Relaxed structures from a DFT study of the reaction Zn-O-H* + HfCl4 → Zn-O-HfCl3* + HCl (next cycle's ligand exchange; following O-H* + ZnMe2 → O-ZnMe* + CH4 and then O-ZnMe* + H2O → O-Zn(OH)* + CH4; the grafted Zn is bonded to one O and one OH of the surface) on α-cristobalite SiO2(101) with 4.9 single silanols per nm²

They can include metastable forms and reference structures, such as a clean host or a free molecule. Learned potentials proposed many of the starting structures, and made any amorphous part.

A slab (Cl4H16HfO65Si32Zn), relaxed in r2SCAN+rVV10 with the first 40 atoms held:
119
Lattice="12.8567 0 0 -2.0524 12.6918 0 0 0 27.5" pbc="T T F"
H 7.08 2.814 6
H 3.353 5.987 6
H -0.375 9.16 6
H 8.755 12.333 6
H 1.73 0.184 6.474
H 10.859 3.357 6.474
H 7.132 6.53 6.474
H 3.405 9.703 6.474
O 5.86 1.102 7.332
O 2.133 4.275 7.332
O 11.262 7.448 7.332
O 7.535 10.621 7.332
Si 6.589 2.542 7.355
Si 2.862 5.715 7.355
Si -0.866 8.888 7.355
Si 8.264 12.061 7.355
Si 2.254 0.294 7.843
O 9.266 0.518 7.774
Si 11.383 3.467 7.843
O 5.539 3.691 7.774
Si 7.656 6.64 7.843
O 1.812 6.864 7.774
Si 3.929 9.813 7.843
O 10.942 10.037 7.774
O 0 2.816 7.898
O 9.129 5.989 7.898
O 5.402 9.162 7.898
O 1.675 12.335 7.898
Si 5.232 0.017 8.345
O 2.383 1.84 8.29
Si 1.505 3.19 8.345
O 11.512 5.013 8.29
Si 10.634 6.363 8.345
O 7.785 8.186 8.29
Si 6.907 9.536 8.345
O 4.058 11.358 8.29
O 7.806 2.577 8.414
O 4.078 5.75 8.414
O 0.351 8.923 8.414
O 9.48 12.096 8.414
Si 9.108 1.722 8.847
Si 5.376 4.893 8.847
O 10.408 2.678 8.865
O 6.681 5.845 8.865
Si 1.65 8.063 8.856
O 2.953 9.019 8.862
Si 10.782 11.237 8.857
O -0.777 12.198 8.862
O 5.218 0.648 9.834
O 1.531 3.847 9.812
O 10.644 6.988 9.834
O 6.933 10.175 9.825
O 8.928 1.155 10.35
O 5.18 4.301 10.336
O 1.463 7.473 10.346
O 10.606 10.673 10.36
Si 4.555 0.418 11.288
O 0.061 2.223 11.259
Si 0.855 3.635 11.252
Si 10.008 6.802 11.3
O 5.498 8.534 11.284
Si 6.275 9.948 11.275
O 1.727 11.703 11.322
O 9.21 5.394 11.352
O 3.569 1.651 11.646
O -0.153 4.851 11.568
O 9.01 8.028 11.622
O 5.259 11.173 11.579
Si 9.443 1.377 11.867
Si 5.696 4.526 11.852
Si 1.971 7.696 11.872
Si -1.745 10.885 11.89
O 10.902 0.745 12.107
O 7.152 3.859 12.064
O 3.441 7.058 12.077
O -0.298 10.235 12.134
O 5.846 6.091 12.202
O 2.088 9.257 12.228
O -1.62 12.462 12.242
O 9.553 2.938 12.262
O 5.758 0.446 12.386
Si 12.45 1.133 12.369
O 2.026 3.656 12.367
Si 8.672 4.288 12.397
O 11.179 6.82 12.417
Si 4.975 7.446 12.377
O 7.436 10.005 12.398
Si 1.246 10.627 12.468
Si 3.356 2.827 12.738
Si -0.352 5.948 12.75
Si 5.059 12.325 12.684
O 8.383 0.606 12.823
O 4.648 3.78 12.833
O 0.936 6.91 12.842
Si 8.765 9.156 12.763
O 10.032 10.152 12.85
O -0.081 1.727 13.853
O 8.865 4.935 13.883
O 5.132 8.042 13.873
O 1.47 11.208 13.924
H -0.36 2.627 14.06
O 3.134 2.207 14.238
O -0.585 5.151 14.153
H 6.027 8.134 14.223
O 8.404 8.459 14.188
O 4.774 11.625 14.155
H 2.252 1.849 14.41
H 11.371 5.185 14.491
H 8.908 7.686 14.457
H 8.404 4.486 14.606
H 5.502 11.579 14.794
Zn 2.843 11.667 15.023
H 4.354 1.515 15.061
O 5.003 0.923 15.52
Cl 6.894 3.36 16.078
Cl 8.634 0.339 16.417
Hf 6.451 1.149 16.835
Cl 3.7 11.306 17.103
Cl 5.887 1.619 19.028

A slab (Cl4H16HfO65Si32Zn), relaxed in r2SCAN+rVV10 with the first 40 atoms held:
119
Lattice="12.8567 0 0 -2.0524 12.6918 0 0 0 27.5" pbc="T T F"
H 7.08 2.814 6
H 3.353 5.987 6
H -0.375 9.16 6
H 8.755 12.333 6
H 1.73 0.184 6.474
H 10.859 3.357 6.474
H 7.132 6.53 6.474
H 3.405 9.703 6.474
O 5.86 1.102 7.332
O 2.133 4.275 7.332
O 11.262 7.448 7.332
O 7.535 10.621 7.332
Si 6.589 2.542 7.355
Si 2.862 5.715 7.355
Si -0.866 8.888 7.355
Si 8.264 12.061 7.355
Si 2.254 0.294 7.843
O 9.266 0.518 7.774
Si 11.383 3.467 7.843
O 5.539 3.691 7.774
Si 7.656 6.64 7.843
O 1.812 6.864 7.774
Si 3.929 9.813 7.843
O 10.942 10.037 7.774
O 0 2.816 7.898
O 9.129 5.989 7.898
O 5.402 9.162 7.898
O 1.675 12.335 7.898
Si 5.232 0.017 8.345
O 2.383 1.84 8.29
Si 1.505 3.19 8.345
O 11.512 5.013 8.29
Si 10.634 6.363 8.345
O 7.785 8.186 8.29
Si 6.907 9.536 8.345
O 4.058 11.358 8.29
O 7.806 2.577 8.414
O 4.078 5.75 8.414
O 0.351 8.923 8.414
O 9.48 12.096 8.414
Si 9.11 1.722 8.833
O 10.407 2.682 8.866
Si 5.376 4.891 8.856
O 6.682 5.842 8.867
Si 1.653 8.069 8.861
O 2.958 9.019 8.859
Si 10.777 11.235 8.851
O -0.779 12.195 8.863
O 5.293 0.668 9.82
O 1.498 3.814 9.836
O 10.644 6.965 9.842
O 6.906 10.179 9.829
O 8.937 1.099 10.305
O 10.551 10.641 10.332
O 5.174 4.313 10.358
O 1.487 7.534 10.374
O 1.761 11.619 11.104
Si 4.58 0.332 11.221
O 0.071 2.196 11.339
Si 0.867 3.606 11.305
Si 10.03 6.766 11.318
O 5.626 8.395 11.254
Si 6.31 9.859 11.29
O 9.214 5.368 11.382
O 3.576 1.546 11.59
O 9.028 7.989 11.642
O -0.106 4.829 11.678
O 5.213 10.98 11.715
Si 9.429 1.309 11.824
Si -1.746 10.839 11.841
Si 5.695 4.453 11.886
Si 1.988 7.769 11.906
O -0.289 10.19 11.988
O 10.879 0.657 12.094
O 7.168 3.819 12.065
O 3.461 7.133 12.108
O 9.563 2.871 12.193
O -1.62 12.414 12.186
O 2.097 9.32 12.318
O 5.721 0.302 12.389
Si 12.418 1.061 12.372
O 2.085 3.582 12.378
Si 8.703 4.222 12.394
O 5.775 5.992 12.351
O 11.208 6.796 12.418
Si 5.012 7.419 12.406
O 7.483 9.967 12.392
Si 1.217 10.69 12.356
O 8.329 0.547 12.719
Si 3.369 2.684 12.713
Si 5.048 12.217 12.729
O 4.703 3.584 12.849
Si -0.305 5.979 12.819
Si 8.804 9.12 12.781
O 0.963 6.966 12.858
O 10.08 10.106 12.853
O 1.313 11.522 13.693
O 5.225 8.135 13.85
O -0.176 1.679 13.862
O 8.922 4.784 13.906
O 3.084 1.916 14.157
H 6.108 8.088 14.24
O 8.434 8.453 14.215
O -0.459 5.345 14.296
O 4.917 11.695 14.296
H 2.136 1.845 14.354
H 5.966 2.075 14.495
H 11.561 4.92 14.499
H 5.105 10.763 14.482
Zn 4.251 0.123 14.647
H 12.154 1.344 14.593
H 8.766 4.143 14.613
H 9.043 7.828 14.615
O 5.75 1.321 15.053
Cl 8.796 1.799 15.531
Hf 7.049 0.346 16.354
Cl 2.782 11.828 16.685
Cl 6.3 11.146 16.915
Cl 6.823 1.433 18.387

A slab (Cl4H16HfO65Si32Zn), relaxed in r2SCAN+rVV10 with the first 40 atoms held:
119
Lattice="12.8567 0 0 -2.0524 12.6918 0 0 0 27.5" pbc="T T F"
H 7.08 2.814 6
H 3.353 5.987 6
H -0.375 9.16 6
H 8.755 12.333 6
H 1.73 0.184 6.474
H 10.859 3.357 6.474
H 7.132 6.53 6.474
H 3.405 9.703 6.474
O 5.86 1.102 7.332
O 2.133 4.275 7.332
O 11.262 7.448 7.332
O 7.535 10.621 7.332
Si 6.589 2.542 7.355
Si 2.862 5.715 7.355
Si -0.866 8.888 7.355
Si 8.264 12.061 7.355
Si 2.254 0.294 7.843
O 9.266 0.518 7.774
Si 11.383 3.467 7.843
O 5.539 3.691 7.774
Si 7.656 6.64 7.843
O 1.812 6.864 7.774
Si 3.929 9.813 7.843
O 10.942 10.037 7.774
O 0 2.816 7.898
O 9.129 5.989 7.898
O 5.402 9.162 7.898
O 1.675 12.335 7.898
Si 5.232 0.017 8.345
O 2.383 1.84 8.29
Si 1.505 3.19 8.345
O 11.512 5.013 8.29
Si 10.634 6.363 8.345
O 7.785 8.186 8.29
Si 6.907 9.536 8.345
O 4.058 11.358 8.29
O 7.806 2.577 8.414
O 4.078 5.75 8.414
O 0.351 8.923 8.414
O 9.48 12.096 8.414
Si 9.109 1.722 8.833
O 10.407 2.681 8.866
Si 5.376 4.891 8.856
O 6.682 5.842 8.867
Si 1.653 8.069 8.861
O 2.959 9.019 8.859
Si 10.777 11.235 8.851
O -0.779 12.195 8.863
O 5.294 0.669 9.82
O 1.5 3.815 9.836
O 10.643 6.965 9.842
O 6.907 10.179 9.83
O 8.933 1.098 10.304
O 10.554 10.643 10.333
O 5.176 4.313 10.358
O 1.486 7.534 10.375
O 1.767 11.617 11.105
Si 4.583 0.331 11.221
O 0.076 2.196 11.339
Si 0.87 3.605 11.305
Si 10.033 6.767 11.32
O 5.63 8.393 11.254
Si 6.312 9.857 11.291
O 9.221 5.367 11.386
O 3.577 1.543 11.592
O 9.031 7.988 11.647
O -0.103 4.828 11.68
O 5.215 10.977 11.717
Si 9.432 1.306 11.82
Si -1.742 10.84 11.842
Si 5.7 4.451 11.885
Si 1.991 7.767 11.905
O -0.285 10.191 11.989
O 10.882 0.652 12.082
O 7.173 3.819 12.063
O 3.464 7.13 12.102
O 9.567 2.867 12.19
O -1.615 12.415 12.188
O 2.1 9.318 12.319
O 5.726 0.303 12.388
Si 12.419 1.061 12.369
O 2.09 3.582 12.378
Si 8.709 4.219 12.395
O 5.777 5.989 12.352
O 11.215 6.8 12.416
Si 5.014 7.417 12.405
O 7.486 9.965 12.393
Si 1.221 10.688 12.357
O 8.335 0.543 12.719
Si 3.373 2.683 12.713
Si 5.051 12.216 12.729
O 4.709 3.581 12.848
Si -0.301 5.978 12.819
Si 8.809 9.122 12.784
O 0.969 6.963 12.86
O 10.084 10.107 12.854
O 1.319 11.519 13.694
O -0.187 1.68 13.86
O 8.928 4.775 13.908
O 5.223 8.131 13.85
O 3.09 1.917 14.159
H 6.102 8.076 14.248
O 8.44 8.46 14.221
O -0.46 5.346 14.297
O 4.916 11.697 14.297
H 2.143 1.849 14.362
H 5.968 2.078 14.485
H 11.558 4.921 14.497
H 5.112 10.768 14.487
Zn 4.257 0.123 14.645
H 12.147 1.336 14.59
H 8.774 4.129 14.612
H 9.065 7.864 14.64
O 5.755 1.326 15.047
Cl 8.805 1.804 15.53
Hf 7.052 0.356 16.352
Cl 2.783 11.842 16.69
Cl 6.302 11.156 16.915
Cl 6.828 1.451 18.382

A slab (Cl3H15HfO65Si32Zn), relaxed in r2SCAN+rVV10 with the first 40 atoms held:
117
Lattice="12.8567 0 0 -2.0524 12.6918 0 0 0 27.5" pbc="T T F"
H 7.08 2.814 6
H 3.353 5.987 6
H -0.375 9.16 6
H 8.755 12.333 6
H 1.73 0.184 6.474
H 10.859 3.357 6.474
H 7.132 6.53 6.474
H 3.405 9.703 6.474
O 5.86 1.102 7.332
O 2.133 4.275 7.332
O 11.262 7.448 7.332
O 7.535 10.621 7.332
Si 6.589 2.542 7.355
Si 2.862 5.715 7.355
Si -0.866 8.888 7.355
Si 8.264 12.061 7.355
Si 2.254 0.294 7.843
O 9.266 0.518 7.774
Si 11.383 3.467 7.843
O 5.539 3.691 7.774
Si 7.656 6.64 7.843
O 1.812 6.864 7.774
Si 3.929 9.813 7.843
O 10.942 10.037 7.774
O 0 2.816 7.898
O 9.129 5.989 7.898
O 5.402 9.162 7.898
O 1.675 12.335 7.898
Si 5.232 0.017 8.345
O 2.383 1.84 8.29
Si 1.505 3.19 8.345
O 11.512 5.013 8.29
Si 10.634 6.363 8.345
O 7.785 8.186 8.29
Si 6.907 9.536 8.345
O 4.058 11.358 8.29
O 7.806 2.577 8.414
O 4.078 5.75 8.414
O 0.351 8.923 8.414
O 9.48 12.096 8.414
Si 9.107 1.721 8.852
O 10.407 2.677 8.863
Si 5.376 4.894 8.852
O 6.682 5.844 8.866
Si 1.65 8.068 8.86
O 2.956 9.018 8.861
Si 10.779 11.236 8.855
O -0.777 12.195 8.862
O 5.284 0.634 9.836
O 1.512 3.808 9.833
O 10.645 6.988 9.832
O 6.927 10.18 9.821
O 10.575 10.662 10.349
O 8.917 1.16 10.353
O 5.161 4.334 10.353
O 1.457 7.531 10.371
Si 4.537 0.384 11.235
O 5.481 8.491 11.223
O 1.682 11.683 11.216
O -0.042 2.225 11.277
Si 0.811 3.604 11.267
O 9.188 5.355 11.291
Si 9.975 6.773 11.28
Si 6.241 9.92 11.25
O 3.563 1.639 11.523
O -0.144 4.862 11.579
O 8.962 7.99 11.594
O 5.196 11.119 11.559
Si 9.352 1.365 11.899
Si 5.628 4.527 11.892
Si 1.915 7.764 11.914
Si 11.046 10.879 11.887
O 7.095 3.894 12.111
O 3.386 7.139 12.146
O -0.353 10.257 12.135
O 10.811 0.743 12.181
O -1.708 12.457 12.232
O 9.463 2.928 12.3
O 5.739 6.084 12.302
O 2.019 9.317 12.318
O 5.656 0.366 12.439
Si 12.365 1.128 12.393
O 1.971 3.558 12.399
Si 8.63 4.308 12.391
O 11.127 6.79 12.415
Si 4.936 7.486 12.384
O 7.388 9.964 12.387
Si 1.178 10.705 12.445
Si 3.317 2.729 12.695
Si 8.717 9.111 12.744
Si 4.99 12.219 12.726
O 8.254 0.581 12.791
O 4.58 3.715 12.825
Si -0.385 5.952 12.758
O 9.975 10.117 12.833
O 0.873 6.953 12.852
O 8.85 5.043 13.833
O 5.164 8.216 13.824
O 1.379 11.444 13.836
O -0.106 1.698 13.872
O 3.119 1.89 14.1
H -0.41 2.577 14.124
O -0.606 5.151 14.159
H 6.062 8.184 14.182
O 8.364 8.378 14.155
H 4.778 10.526 14.187
O 4.732 11.491 14.155
H 2.19 1.68 14.287
H 8.785 7.53 14.328
Zn 4.488 0.071 14.485
H 11.357 5.193 14.516
H 8.263 4.76 14.551
O 5.551 1.107 15.52
Cl 6.265 4.476 15.723
Cl 8.905 1.846 15.821
Hf 6.675 2.248 16.417
Cl 6.332 2.01 18.707

A slab (Cl3H15HfO65Si32Zn), relaxed in r2SCAN+rVV10 with the first 40 atoms held:
117
Lattice="12.8567 0 0 -2.0524 12.6918 0 0 0 27.5" pbc="T T F"
H 7.08 2.814 6
H 3.353 5.987 6
H -0.375 9.16 6
H 8.755 12.333 6
H 1.73 0.184 6.474
H 10.859 3.357 6.474
H 7.132 6.53 6.474
H 3.405 9.703 6.474
O 5.86 1.102 7.332
O 2.133 4.275 7.332
O 11.262 7.448 7.332
O 7.535 10.621 7.332
Si 6.589 2.542 7.355
Si 2.862 5.715 7.355
Si -0.866 8.888 7.355
Si 8.264 12.061 7.355
Si 2.254 0.294 7.843
O 9.266 0.518 7.774
Si 11.383 3.467 7.843
O 5.539 3.691 7.774
Si 7.656 6.64 7.843
O 1.812 6.864 7.774
Si 3.929 9.813 7.843
O 10.942 10.037 7.774
O 0 2.816 7.898
O 9.129 5.989 7.898
O 5.402 9.162 7.898
O 1.675 12.335 7.898
Si 5.232 0.017 8.345
O 2.383 1.84 8.29
Si 1.505 3.19 8.345
O 11.512 5.013 8.29
Si 10.634 6.363 8.345
O 7.785 8.186 8.29
Si 6.907 9.536 8.345
O 4.058 11.358 8.29
O 7.806 2.577 8.414
O 4.078 5.75 8.414
O 0.351 8.923 8.414
O 9.48 12.096 8.414
Si 5.376 4.896 8.843
Si 9.103 1.72 8.851
O 10.408 2.671 8.866
O 6.682 5.845 8.865
Si 1.651 8.066 8.856
O 2.955 9.021 8.861
Si 10.778 11.236 8.857
O -0.775 12.192 8.863
O 5.28 0.636 9.839
O 1.524 3.793 9.845
O 10.664 6.972 9.838
O 6.944 10.183 9.82
O 8.876 1.161 10.349
O 5.149 4.328 10.334
O 1.471 7.496 10.353
O 10.566 10.67 10.354
O 5.523 8.461 11.199
O 1.741 11.636 11.207
Si 4.568 0.35 11.251
O 0.054 2.127 11.255
Si 0.859 3.533 11.292
O 9.23 5.309 11.285
Si 10.033 6.719 11.299
Si 6.285 9.886 11.254
O 3.571 1.568 11.604
O 9.009 7.925 11.629
O 5.231 11.069 11.597
O -0.136 4.748 11.651
Si 5.674 4.517 11.849
Si 9.368 1.328 11.881
Si 1.955 7.711 11.887
Si 11.072 10.84 11.887
O 7.128 3.845 12.012
O 10.832 0.687 12.061
O 3.434 7.089 12.102
O -0.32 10.208 12.069
O 9.483 2.876 12.331
O 5.811 6.068 12.274
O 2.068 9.266 12.284
O -1.684 12.404 12.296
O 5.703 0.345 12.44
Si 12.366 1.074 12.367
O 2.021 3.494 12.426
Si 8.65 4.262 12.371
O 11.193 6.719 12.42
Si 4.978 7.451 12.354
O 7.436 9.914 12.385
Si 1.209 10.638 12.404
Si 3.392 2.708 12.732
Si 5.023 12.193 12.729
O 8.313 0.522 12.815
O 4.629 3.737 12.806
Si -0.321 5.887 12.8
O 0.922 6.914 12.832
Si 8.76 9.056 12.761
O 10.023 10.059 12.844
O 12.474 1.768 13.837
O 8.79 5.007 13.809
O 5.194 8.181 13.799
O 1.379 11.345 13.814
O 3.309 1.909 14.165
H 6.091 8.137 14.159
O 8.396 8.348 14.18
H 4.8 10.534 14.239
O 4.69 11.493 14.171
H 0.412 1.592 14.348
H 12.107 4.302 14.308
O -0.439 5.211 14.262
H 8.818 7.503 14.369
H 8.64 4.461 14.592
Zn 2.521 12.513 14.561
H 3.59 2.428 14.934
Cl 8.35 2.501 15.84
O 5.37 0.809 15.851
Cl 4.83 4.022 16.353
Hf 6.206 2.16 16.766
Cl 6.298 1.622 19.026

A slab (Cl3H15HfO65Si32Zn), relaxed in r2SCAN+rVV10 with the first 40 atoms held:
117
Lattice="12.8567 0 0 -2.0524 12.6918 0 0 0 27.5" pbc="T T F"
H 7.08 2.814 6
H 3.353 5.987 6
H -0.375 9.16 6
H 8.755 12.333 6
H 1.73 0.184 6.474
H 10.859 3.357 6.474
H 7.132 6.53 6.474
H 3.405 9.703 6.474
O 5.86 1.102 7.332
O 2.133 4.275 7.332
O 11.262 7.448 7.332
O 7.535 10.621 7.332
Si 6.589 2.542 7.355
Si 2.862 5.715 7.355
Si -0.866 8.888 7.355
Si 8.264 12.061 7.355
Si 2.254 0.294 7.843
O 9.266 0.518 7.774
Si 11.383 3.467 7.843
O 5.539 3.691 7.774
Si 7.656 6.64 7.843
O 1.812 6.864 7.774
Si 3.929 9.813 7.843
O 10.942 10.037 7.774
O 0 2.816 7.898
O 9.129 5.989 7.898
O 5.402 9.162 7.898
O 1.675 12.335 7.898
Si 5.232 0.017 8.345
O 2.383 1.84 8.29
Si 1.505 3.19 8.345
O 11.512 5.013 8.29
Si 10.634 6.363 8.345
O 7.785 8.186 8.29
Si 6.907 9.536 8.345
O 4.058 11.358 8.29
O 7.806 2.577 8.414
O 4.078 5.75 8.414
O 0.351 8.923 8.414
O 9.48 12.096 8.414
Si 9.106 1.721 8.852
O 10.408 2.675 8.864
Si 5.375 4.894 8.851
O 6.682 5.843 8.865
Si 1.651 8.069 8.856
O 2.956 9.02 8.861
Si 10.778 11.236 8.858
O -0.776 12.195 8.862
O 5.291 0.634 9.835
O 1.511 3.813 9.832
O 10.66 6.973 9.839
O 6.929 10.177 9.823
O 5.143 4.331 10.347
O 8.907 1.165 10.356
O 1.463 7.526 10.365
O 10.576 10.671 10.357
Si 4.548 0.381 11.234
O 5.502 8.476 11.228
O 1.695 11.679 11.212
O -0.01 2.19 11.263
Si 0.822 3.58 11.266
O 9.177 5.35 11.287
Si 9.995 6.749 11.289
Si 6.26 9.906 11.26
O 3.566 1.628 11.524
O -0.159 4.814 11.598
O 8.991 7.974 11.599
O 5.213 11.102 11.583
Si 9.355 1.361 11.899
Si 5.635 4.509 11.878
Si 1.932 7.766 11.901
Si 11.052 10.87 11.897
O 7.1 3.862 12.054
O 3.398 7.131 12.137
O -0.341 10.25 12.129
O 10.817 0.734 12.156
O 9.468 2.918 12.318
O 5.749 6.063 12.298
O 2.04 9.318 12.309
O -1.706 12.442 12.27
O 5.669 0.363 12.436
Si 12.367 1.118 12.391
O 1.986 3.554 12.393
Si 8.623 4.295 12.383
O 11.148 6.748 12.426
Si 4.95 7.467 12.383
O 7.412 9.945 12.391
Si 1.19 10.7 12.438
Si 3.327 2.719 12.696
Si 5 12.215 12.733
O 8.271 0.569 12.805
O 4.598 3.695 12.821
Si -0.351 5.93 12.755
O 0.879 6.969 12.837
Si 8.736 9.084 12.754
O 9.992 10.096 12.847
O 8.782 5.05 13.815
O 5.17 8.191 13.827
O 1.39 11.429 13.834
O -0.138 1.721 13.865
O 3.119 1.887 14.101
H 12.411 2.609 14.085
O -0.48 5.081 14.139
H 6.063 8.146 14.196
O 8.391 8.336 14.157
H 4.774 10.54 14.211
O 4.719 11.504 14.169
H 2.189 1.68 14.284
H 8.717 7.434 14.269
Zn 4.505 0.043 14.495
H 8.69 4.494 14.601
H -0.406 5.545 14.975
O 5.51 1.107 15.555
Cl 8.706 2.386 15.759
Cl 5.634 4.526 15.902
Hf 6.447 2.403 16.459
Cl 6.268 2.007 18.747

A slab (Cl3H15HfO65Si32Zn), relaxed in r2SCAN+rVV10 with the first 40 atoms held:
117
Lattice="12.8567 0 0 -2.0524 12.6918 0 0 0 27.5" pbc="T T F"
H 7.08 2.814 6
H 3.353 5.987 6
H -0.375 9.16 6
H 8.755 12.333 6
H 1.73 0.184 6.474
H 10.859 3.357 6.474
H 7.132 6.53 6.474
H 3.405 9.703 6.474
O 5.86 1.102 7.332
O 2.133 4.275 7.332
O 11.262 7.448 7.332
O 7.535 10.621 7.332
Si 6.589 2.542 7.355
Si 2.862 5.715 7.355
Si -0.866 8.888 7.355
Si 8.264 12.061 7.355
Si 2.254 0.294 7.843
O 9.266 0.518 7.774
Si 11.383 3.467 7.843
O 5.539 3.691 7.774
Si 7.656 6.64 7.843
O 1.812 6.864 7.774
Si 3.929 9.813 7.843
O 10.942 10.037 7.774
O 0 2.816 7.898
O 9.129 5.989 7.898
O 5.402 9.162 7.898
O 1.675 12.335 7.898
Si 5.232 0.017 8.345
O 2.383 1.84 8.29
Si 1.505 3.19 8.345
O 11.512 5.013 8.29
Si 10.634 6.363 8.345
O 7.785 8.186 8.29
Si 6.907 9.536 8.345
O 4.058 11.358 8.29
O 7.806 2.577 8.414
O 4.078 5.75 8.414
O 0.351 8.923 8.414
O 9.48 12.096 8.414
Si 9.103 1.72 8.85
Si 5.376 4.896 8.843
O 10.408 2.671 8.866
O 6.682 5.845 8.866
Si 1.651 8.066 8.855
O 2.955 9.021 8.861
Si 10.778 11.237 8.856
O -0.775 12.192 8.863
O 5.282 0.637 9.839
O 1.523 3.791 9.846
O 10.663 6.973 9.839
O 6.944 10.184 9.82
O 8.873 1.157 10.347
O 5.151 4.328 10.335
O 1.473 7.497 10.353
O 10.568 10.67 10.353
O 5.526 8.462 11.199
O 1.74 11.639 11.204
Si 4.569 0.352 11.25
O 0.048 2.135 11.264
Si 0.861 3.537 11.295
O 9.235 5.31 11.29
Si 10.036 6.721 11.302
Si 6.287 9.887 11.254
O 3.573 1.571 11.602
O 9.012 7.927 11.634
O 5.231 11.069 11.598
O -0.129 4.756 11.654
Si 5.678 4.517 11.849
Si 9.37 1.324 11.877
Si 1.96 7.716 11.886
Si 11.075 10.841 11.885
O 7.133 3.845 12.011
O 10.832 0.678 12.052
O 3.437 7.091 12.101
O -0.317 10.208 12.066
O 9.489 2.872 12.324
O 5.814 6.067 12.274
O 2.075 9.272 12.279
O -1.68 12.405 12.292
O 5.703 0.345 12.441
Si 12.364 1.072 12.366
O 2.026 3.498 12.425
Si 8.655 4.258 12.371
O 11.197 6.724 12.421
Si 4.981 7.451 12.354
O 7.438 9.917 12.385
Si 1.211 10.641 12.402
Si 3.394 2.709 12.732
Si 5.025 12.194 12.73
O 8.314 0.522 12.814
O 4.634 3.736 12.806
Si -0.315 5.895 12.802
O 0.926 6.924 12.834
Si 8.763 9.062 12.763
O 10.027 10.063 12.843
O 12.47 1.759 13.84
O 8.798 4.993 13.813
O 5.197 8.18 13.799
O 1.38 11.348 13.812
O 3.317 1.905 14.163
H 6.094 8.134 14.161
O 8.394 8.365 14.187
H 4.803 10.539 14.245
O 4.69 11.497 14.173
H 12.108 4.32 14.321
O -0.427 5.225 14.267
H 0.367 1.518 14.384
H 8.848 7.544 14.407
H 8.643 4.444 14.593
Zn 2.52 12.517 14.56
H 3.585 2.428 14.935
O 5.361 0.797 15.869
Cl 8.333 2.501 15.856
Cl 4.803 4.009 16.367
Hf 6.188 2.154 16.781
Cl 6.284 1.621 19.043

A slab (Cl3H15HfO65Si32Zn), relaxed in r2SCAN+rVV10 with the first 40 atoms held:
117
Lattice="12.8567 0 0 -2.0524 12.6918 0 0 0 27.5" pbc="T T F"
H 7.08 2.814 6
H 3.353 5.987 6
H -0.375 9.16 6
H 8.755 12.333 6
H 1.73 0.184 6.474
H 10.859 3.357 6.474
H 7.132 6.53 6.474
H 3.405 9.703 6.474
O 5.86 1.102 7.332
O 2.133 4.275 7.332
O 11.262 7.448 7.332
O 7.535 10.621 7.332
Si 6.589 2.542 7.355
Si 2.862 5.715 7.355
Si -0.866 8.888 7.355
Si 8.264 12.061 7.355
Si 2.254 0.294 7.843
O 9.266 0.518 7.774
Si 11.383 3.467 7.843
O 5.539 3.691 7.774
Si 7.656 6.64 7.843
O 1.812 6.864 7.774
Si 3.929 9.813 7.843
O 10.942 10.037 7.774
O 0 2.816 7.898
O 9.129 5.989 7.898
O 5.402 9.162 7.898
O 1.675 12.335 7.898
Si 5.232 0.017 8.345
O 2.383 1.84 8.29
Si 1.505 3.19 8.345
O 11.512 5.013 8.29
Si 10.634 6.363 8.345
O 7.785 8.186 8.29
Si 6.907 9.536 8.345
O 4.058 11.358 8.29
O 7.806 2.577 8.414
O 4.078 5.75 8.414
O 0.351 8.923 8.414
O 9.48 12.096 8.414
Si 9.102 1.72 8.847
Si 5.377 4.897 8.843
O 10.41 2.669 8.867
O 6.683 5.844 8.866
Si 1.651 8.067 8.857
O 2.955 9.02 8.86
Si 10.778 11.237 8.859
O -0.776 12.194 8.863
O 5.284 0.632 9.84
O 10.664 6.969 9.84
O 6.95 10.183 9.818
O 1.52 3.777 9.852
O 8.853 1.159 10.339
O 5.151 4.332 10.335
O 1.471 7.504 10.357
O 10.575 10.68 10.361
Si 4.566 0.343 11.248
O 5.528 8.449 11.181
Si 6.284 9.876 11.245
O 1.722 11.64 11.201
O 0.044 2.141 11.306
Si 0.865 3.538 11.308
O 9.275 5.278 11.296
Si 10.043 6.706 11.305
O 3.58 1.571 11.599
O 9.001 7.898 11.636
O 5.22 11.051 11.579
O -0.117 4.765 11.654
Si 5.678 4.521 11.849
Si 9.349 1.31 11.868
Si 1.956 7.727 11.891
Si 11.061 10.845 11.903
O 10.806 0.643 12.021
O 7.132 3.846 12.01
O 3.434 7.101 12.102
O -0.326 10.229 12.102
O 9.475 2.851 12.335
O 5.812 6.069 12.281
Si 4.98 7.455 12.349
O 2.064 9.281 12.289
O -1.726 12.404 12.338
O 5.694 0.316 12.445
Si 12.323 1.075 12.377
O 2.034 3.498 12.434
Si 8.656 4.246 12.376
O 11.203 6.727 12.427
O 7.431 9.899 12.381
Si 1.208 10.656 12.42
Si 3.402 2.709 12.726
Si 5.018 12.16 12.729
O 8.292 0.507 12.798
O 4.632 3.744 12.805
Si -0.31 5.898 12.808
O 0.927 6.932 12.841
Si 8.752 9.039 12.76
O 10.014 10.041 12.842
O 12.422 1.834 13.817
O 8.78 4.993 13.814
O 5.198 8.196 13.787
O 1.407 11.372 13.821
H 6.097 8.16 14.146
O 3.367 1.89 14.155
O 8.38 8.342 14.184
H 4.782 10.484 14.203
O 4.731 11.449 14.167
H -0.673 4.286 14.301
O -0.426 5.215 14.266
H 8.821 7.51 14.39
H 8.259 4.644 14.548
Zn 2.501 12.627 14.513
H 12.16 1.349 14.603
H 3.649 2.389 14.931
O 5.492 0.924 15.722
Cl 8.926 1.436 15.922
Cl 6.311 4.178 15.869
Hf 6.742 1.966 16.581
Cl 6.437 1.761 18.878
